Relaxed structures: amorphous C68B32 at 2.207 g/cm³

A learned potential made each cell by melting and quenching, and DFT then relaxed it at 0 K.

A cell of the glass, at a fixed density (32 B and 68 C atoms), relaxed in r2SCAN+rVV10:
100
Lattice="9.5639 0 0 0 9.5639 0 0 0 9.5639" pbc="T T T"
C 8.362 1.025 0.509
C 0.167 1.496 0.501
C 5.858 7.742 0.452
B 2.246 9.2 0.471
B 4.896 3.554 0.627
B 5.239 1.472 0.678
C 8.929 4.152 0.656
C 6.299 4.316 0.855
C 6.642 6.515 0.879
C 7.812 9.205 0.879
C 3.406 3.917 1.057
C 1.188 0.701 1.204
B 3.747 0.335 1.273
C 7.641 3.565 1.329
B 7.468 2.036 1.488
C 5.997 5.549 1.824
B 4.657 8.049 1.813
C 3.153 8.466 1.835
B 0.04 4.845 1.885
C 6.036 1.572 1.954
B 7.844 6.926 1.975
C 2.914 4.567 2.19
C 7.85 8.509 2.279
C 3.299 1.281 2.432
C 1.856 1.388 2.379
C 1.471 4.699 2.538
B 0.833 9.353 2.488
B 7.08 4.499 2.557
C 8.521 5.725 2.782
B 4.947 6.032 2.832
C 2.048 8.447 2.912
C 8.926 9.248 3.167
C 5.576 1.39 3.267
C 5.25 7.533 3.307
B 6.551 8.39 3.292
C 3.769 5.102 3.382
C 4.138 1.489 3.535
B 1.11 1.995 3.544
C 8.296 1.004 3.556
C 9.151 2.089 3.685
C 6.356 4.007 3.861
C 1.348 4.699 3.935
B 6.783 0.82 4.085
C 8.765 5.739 4.231
C 1.987 7.824 4.181
B 4.976 4.414 4.346
B 8.682 3.249 4.489
B 2.681 5.237 4.499
C 4.56 7.831 4.614
B 9.067 8.606 4.629
C 0.089 4.667 4.699
C 1.934 2.415 4.794
C 7.249 3.598 4.841
B 3.352 1.753 4.88
B 3.196 7.166 4.856
C 6.568 9.069 4.873
C 0.785 7.909 5.05
B 8.426 6.811 5.333
C 7.799 8.403 5.519
C 5.194 8.714 5.454
C 1.328 2.997 5.94
C 0.041 3.733 5.874
C 4.965 4.617 5.873
C 2.854 5.942 5.887
C 3.683 1.264 6.313
C 7.167 3.723 6.252
C 0.65 7.166 6.273
C 4.016 5.395 6.534
B 4.46 9.531 6.671
C 6.069 4.354 6.792
C 1.7 6.267 6.828
C 8.477 3.45 6.888
C 8.918 7.043 7.017
C 7.924 8.226 7.026
C 1.98 2.952 7.168
C 3.068 2.029 7.318
B 1.052 5.255 7.884
C 4.44 5.791 7.85
C 7.144 8.822 7.984
B 5.978 0.262 8.134
C 8.606 2.825 8.126
B 5.849 5.175 8.105
B 2.306 7.119 8.157
C 9.255 6.124 8.266
C 4.464 9.235 8.271
C 1.58 3.776 8.376
C 3.767 6.81 8.454
C 6.057 1.687 8.747
C 3.471 2.011 8.747
B 7.564 1.951 8.907
C 4.908 2.524 9.03
B 0.545 7.129 9.039
B 4.725 7.823 8.997
C 3.65 0.539 9.222
B 0.193 2.99 9.248
B 8.351 5.213 9.165
C 1.596 8.053 9.161
C 6.808 5.353 9.339
B 2.634 3.275 9.428
C 6.997 8.631 9.506

A cell of the glass, at a fixed density (32 B and 68 C atoms), relaxed in r2SCAN+rVV10:
100
Lattice="9.5639 0 0 0 9.5639 0 0 0 9.5639" pbc="T T T"
B 8.138 7.723 0.021
B 1.092 7.417 0.232
C 0.312 1.801 0.306
B 8.304 2.435 0.274
B 6.382 5.278 0.517
B 8.728 5.822 0.522
C 3.497 7.325 0.53
C 5.862 6.785 0.74
C 6.77 7.854 0.699
C 7.779 0.48 0.774
C 4.617 1.111 0.777
C 2.526 2.807 0.781
C 0.405 4.95 0.845
C 9.322 7.335 0.922
C 2.303 7.868 1.037
C 6.639 9.222 1.032
C 3.845 2.206 1.255
C 4.605 7.16 1.345
C 7.538 5.367 1.446
C 7.792 1.613 1.7
C 5.559 0.443 1.811
B 9.277 2.09 1.825
C 0.58 4.385 2.147
B 1.888 3.402 2.188
C 2.12 8.528 2.314
B 9.266 7.544 2.449
C 4.184 2.821 2.502
C 6.49 1.522 2.56
C 7.662 5.345 2.841
B 4.964 7.575 2.798
C 0.483 2.922 2.855
C 0.79 8.516 3.019
B 5.573 2.743 3.084
C 3.117 3.539 3.084
C 4.814 9.159 3.075
B 3.187 9.26 3.178
B 9.251 5.125 3.275
C 8.349 6.689 3.33
B 6.323 5.117 3.705
C 5.326 6.369 3.724
C 6.616 0.882 3.93
B 2.134 7.963 3.965
C 5.596 0.072 4.306
C 3.155 4.25 4.295
C 0.936 9.223 4.277
C 2.326 0.075 4.403
B 0.354 3.257 4.41
C 5.798 3.66 4.384
B 1.983 5.237 4.503
C 7.746 7.115 4.521
C 0.425 4.818 4.645
B 4.043 6.142 4.694
C 6.474 6.437 4.824
C 2.557 6.7 4.77
B 7.452 1.644 4.937
B 4.478 4.32 5.03
C 6.649 2.904 5.281
C 8.812 1.193 5.419
C 9.461 9.36 5.427
B 8.482 7.998 5.612
C 9.443 2.467 5.676
C 5.311 0.07 5.82
B 2.732 0.577 5.772
C 0.088 5.397 5.944
C 4.612 5.476 6.116
C 5.856 6.195 6.088
C 0.196 6.856 6.215
B 1.827 6.889 6.17
C 4.157 0.729 6.292
C 6.473 2.75 6.694
C 8.959 3.206 6.775
C 0.476 0.104 6.863
C 7.429 8.203 6.891
C 6.207 9.124 6.908
C 1.74 0.709 6.958
C 9.35 4.561 7.034
B 6.228 7.177 7.155
B 3.617 5.452 7.379
C 7.661 2.903 7.5
C 4.067 1.429 7.614
B 5.124 2.588 7.554
C 2.461 6.593 7.58
B 9.471 6.997 7.718
C 9.241 9.397 8.029
B 2.418 1.42 8.111
C 5.129 7.663 8.109
C 8.427 8.142 8.103
C 5.439 9.035 8.215
B 9.497 5.266 8.435
C 5.072 3.778 8.528
B 3.708 7.063 8.525
C 3.845 4.544 8.556
C 1.294 6.402 8.581
B 4.718 0.657 8.889
C 7.453 3.23 8.87
C 6.233 4.059 9.177
B 9.026 0.622 9.317
C 1.698 2.018 9.417
B 2.636 4.161 9.381
C 1.354 5.048 9.364

A cell of the glass, at a fixed density (32 B and 68 C atoms), relaxed in r2SCAN+rVV10:
100
Lattice="9.5639 0 0 0 9.5639 0 0 0 9.5639" pbc="T T T"
C 7.191 5.609 0.104
C 0.752 7.64 0.083
C 5.832 8.436 0.342
C 1.567 8.851 0.446
C 8.82 7.553 0.523
C 6.966 9.276 0.461
C 8.249 8.908 0.773
C 0.981 4.958 0.913
C 3.045 6.587 0.893
C 5.634 3.137 0.989
C 9.064 1.84 1.098
C 3.492 1.291 1.196
B 1.487 6.529 1.201
C 7.31 5.038 1.401
B 9.086 0.367 1.484
C 5.294 7.872 1.499
B 4.886 1.892 1.598
C 1.567 9.431 1.74
C 6.57 3.882 1.784
B 4.059 7.155 1.834
B 0.109 4.225 1.984
B 8.713 7.087 2.016
C 9.552 2.699 2.089
C 2.575 0.776 2.16
C 8.036 5.811 2.522
C 0.999 6.934 2.718
C 0.376 9.323 2.656
B 4.856 8.28 2.839
C 5.387 1.28 2.95
C 9.509 7.923 3.116
B 6.304 3.665 3.264
C 9.238 5.025 3.265
C 0.22 2.122 3.367
C 5.049 0.062 3.522
B 2.263 1.299 3.6
C 1.003 5.839 3.636
B 7.041 6.141 3.741
B 3.721 7.062 3.713
C 0.609 0.754 3.752
C 5.659 2.401 3.833
C 3.493 5.481 3.828
C 2.126 4.936 3.913
C 4.528 4.622 4.136
C 6.112 4.915 4.18
B 4.256 3.085 4.328
B 1.813 3.493 4.435
C 8.729 7.889 4.488
C 0.155 2.838 4.619
C 2.857 2.357 4.672
B 9.279 4.276 4.662
C 7.484 7.306 4.693
C 4.894 0.037 4.92
C 3.196 7.746 4.993
C 0.247 0.539 5.199
B 1.176 6.104 5.239
B 5.831 2.246 5.369
C 3.733 8.981 5.463
C 0.13 1.829 5.708
C 6.291 4.757 5.659
B 9.336 8.654 5.731
C 5.673 0.819 5.782
C 2.156 7.146 5.82
C 0.17 5.153 5.852
B 6.595 7.327 6.026
B 2.727 1.676 6.208
C 6.071 3.454 6.35
C 6.119 5.927 6.407
C 3.131 0.233 6.473
C 6.184 0.297 6.999
B 0.488 2.436 7.06
C 9.225 5.005 7.143
C 1.983 7.613 7.145
C 9.048 7.949 7.185
C 6.269 8.373 7.196
C 1.961 2.42 7.47
B 5.036 4.045 7.499
C 5.286 5.574 7.505
B 6.847 2.759 7.582
B 2.525 8.975 7.591
C 9.21 3.69 7.789
B 8.806 6.359 7.755
B 7.679 7.759 7.808
C 6.582 1.258 7.897
B 0.771 7.47 8.061
B 1.161 3.426 8.313
B 3.22 2.232 8.438
C 8.123 3.074 8.486
C 4.815 6.47 8.53
B 5.513 7.873 8.491
C 3.995 3.541 8.572
B 3.023 4.714 8.967
B 5.896 5.137 9.022
C 2.377 9.482 9.049
C 8.022 6.677 9.111
B 7.213 1 9.228
C 3.602 6.103 9.275
C 3.165 1.038 9.405
C 5.188 3.839 9.422
C 1.619 4.345 9.437
C 8.259 2.102 9.521

A cell of the glass, at a fixed density (32 B and 68 C atoms), relaxed in r2SCAN+rVV10:
100
Lattice="9.5639 0 0 0 9.5639 0 0 0 9.5639" pbc="T T T"
B 7.912 2.316 0.027
C 2.367 1.14 0.325
B 4.254 2.615 0.948
B 0.671 2.887 0.883
C 8.766 3.178 0.91
C 9.399 7.826 0.874
B 2.184 6.915 1.002
C 7.008 8.443 1
B 5.697 6.472 1.065
B 4.887 0.254 1.217
C 3.525 3.938 1.331
C 6.231 5.039 1.269
C 8.38 8.589 1.428
C 1.103 7.853 1.51
B 4.752 4.906 1.585
C 7.566 5.052 1.687
C 6.213 9.378 1.726
C 8.612 4.232 1.828
B 2.776 1.19 1.862
C 4.286 1.42 2.027
C 1.231 3.749 2.049
C 3.35 7.128 2.004
C 4.516 6.379 2.154
B 6.989 6.236 2.287
C 2.587 3.669 2.447
B 8.454 0.198 2.517
C 1.736 8.701 2.467
C 1.57 0.536 2.613
C 6.954 0.604 2.672
C 0.229 4.527 2.682
C 3.061 8.143 2.948
B 0.248 1.036 3.211
C 4.964 1.92 3.26
C 6.382 1.624 3.477
B 5.039 6.102 3.571
C 2.855 3.094 3.683
C 6.556 6.258 3.715
C 0.472 5.256 3.924
C 4.233 2.809 4.062
B 3.827 8.809 4.255
C 0.301 2.026 4.417
B 2.876 7.125 4.353
B 1.553 2.876 4.519
C 0.218 6.646 4.469
C 7.077 2.215 4.624
C 1.412 7.333 4.706
C 4.081 6.267 4.814
B 5.699 7.228 4.793
C 5.351 8.713 4.793
B 7.333 6.485 4.949
B 8.586 2.503 5.105
B 1.271 4.497 5.056
C 8.645 7.257 5.053
B 4.943 3.502 5.204
C 1.478 8.519 5.447
C 2.869 9.006 5.421
C 6.262 2.871 5.551
B 4.16 4.974 5.846
C 8.694 8.417 5.919
C 5.901 9.259 5.951
C 6.402 6.556 6.187
C 0.413 8.998 6.249
C 8.352 3.567 6.409
B 4.756 6.537 6.378
B 5.723 5.169 6.505
C 1.616 4.79 6.566
C 7.376 8.884 6.668
C 3.436 9.373 6.659
C 6.951 3.191 6.825
C 4.857 0.037 6.889
C 3.027 4.728 6.932
C 8.74 4.631 7.242
B 7.171 7.405 7.269
B 1.037 0.285 7.419
C 0.53 5.111 7.486
C 6.233 4.303 7.643
C 2.528 0.064 7.708
B 7.647 0.375 7.817
C 4.298 6.955 7.836
B 7.278 2.084 7.863
B 7.491 5.21 8.092
C 5.186 0.228 8.236
C 3.624 4.305 8.234
B 3.27 5.974 8.277
C 0.45 1.274 8.425
C 5.023 3.786 8.392
C 6.379 0.856 8.544
C 8.616 1.346 8.506
C 0.709 5.902 8.667
C 7.594 6.712 8.668
B 5.022 7.895 8.858
C 2.997 0.234 9.018
B 9.086 6.823 9.245
C 6.446 2.061 9.327
C 5.196 2.81 9.332
C 2.032 5.969 9.347
C 4.344 9.321 9.377
C 1.207 1.82 9.496
C 6.438 7.486 9.539
B 2.895 4.575 9.561

A cell of the glass, at a fixed density (32 B and 68 C atoms), relaxed in r2SCAN+rVV10:
100
Lattice="9.5639 0 0 0 9.5639 0 0 0 9.5639" pbc="T T T"
C 3.593 1.575 0.138
C 5.896 4.836 0.138
B 0.467 8.089 0.103
C 2.735 8.937 0.091
C 4.933 0.643 0.2
C 7.764 3.419 0.169
C 3.101 3.902 0.237
B 0.962 1.032 0.288
C 1.977 7.697 0.489
C 8.803 7.387 0.644
C 2.377 5.115 0.722
C 2.455 0.71 0.762
B 0.622 5.054 0.83
B 7.564 8.385 0.798
C 0.276 2.284 0.884
C 3.577 2.836 1.059
C 5.334 5.462 1.057
C 7.445 2.635 1.274
C 9.026 6.176 1.368
C 8.635 2.011 1.714
B 0.612 3.567 1.725
B 5.196 0.715 1.883
B 3.066 6.044 1.86
C 4.605 6.222 1.934
B 2.145 7.401 2.14
C 6.771 8.191 2.078
B 6.261 2.184 2.186
C 2.485 0.944 2.312
B 4.605 2.457 2.304
C 8.194 5.939 2.537
B 2.877 2.519 2.556
B 5.45 7.296 2.684
C 5.745 9.047 2.704
B 1.294 0.208 3.011
C 3.796 1.183 3.022
C 8.543 1.461 2.997
B 7.225 7.068 3.019
C 1.611 8.307 3.213
C 0.827 3.743 3.298
B 8.139 4.752 3.519
C 9.502 0.67 3.622
B 5.824 3.002 3.598
B 7.198 1.799 3.684
C 2.097 3.295 3.673
C 6.7 4.239 3.988
B 5.392 8.507 4.117
C 9.39 4.131 4.241
C 6.258 7.222 4.26
C 4.033 1.097 4.541
C 1.306 7.953 4.525
C 9.07 0.039 4.823
B 4.934 2.502 5.135
C 2.442 3.447 5.083
C 7.192 1.591 5.172
C 6.358 4.829 5.184
C 0.012 8.331 5.16
C 4.438 9.298 5.17
C 6.241 6.289 5.421
C 2.213 7.726 5.612
C 8.116 0.698 5.7
B 3.332 1.953 5.684
C 3.796 3.513 5.696
C 0.07 4.01 5.674
C 3.187 8.75 5.913
C 1.41 3.817 6.039
C 6.211 2.181 6.143
C 8.998 7.492 6.142
B 7.627 6.691 6.31
B 6.505 3.746 6.385
C 5.281 6.59 6.537
B 5.48 9.267 6.527
C 1.723 6.913 6.683
C 0.386 6.797 6.961
C 2.766 9.49 7.028
C 7.825 0.525 7.101
C 3.178 1.315 7.122
B 3.705 4.316 7.101
B 8.787 4.281 7.053
C 5.386 7.848 7.179
C 6.339 0.925 7.299
C 4.382 5.716 7.314
B 2.701 5.922 7.311
C 7.864 5.701 7.419
B 1.833 4.27 7.528
C 7.207 4.395 7.571
B 9.295 5.779 7.93
B 1.831 9.226 8.245
C 8.456 0.143 8.301
C 3.271 2.056 8.304
C 4.598 7.787 8.349
C 3.1 3.479 8.386
C 0.409 4.426 8.372
C 3.875 6.552 8.411
C 0.342 9.487 8.814
C 6.172 0.667 8.855
C 6.864 4.173 8.997
B 4.231 8.876 9.323
C 7.375 9.534 9.273
B 9.313 3.434 9.431
B 2.685 6.398 9.447
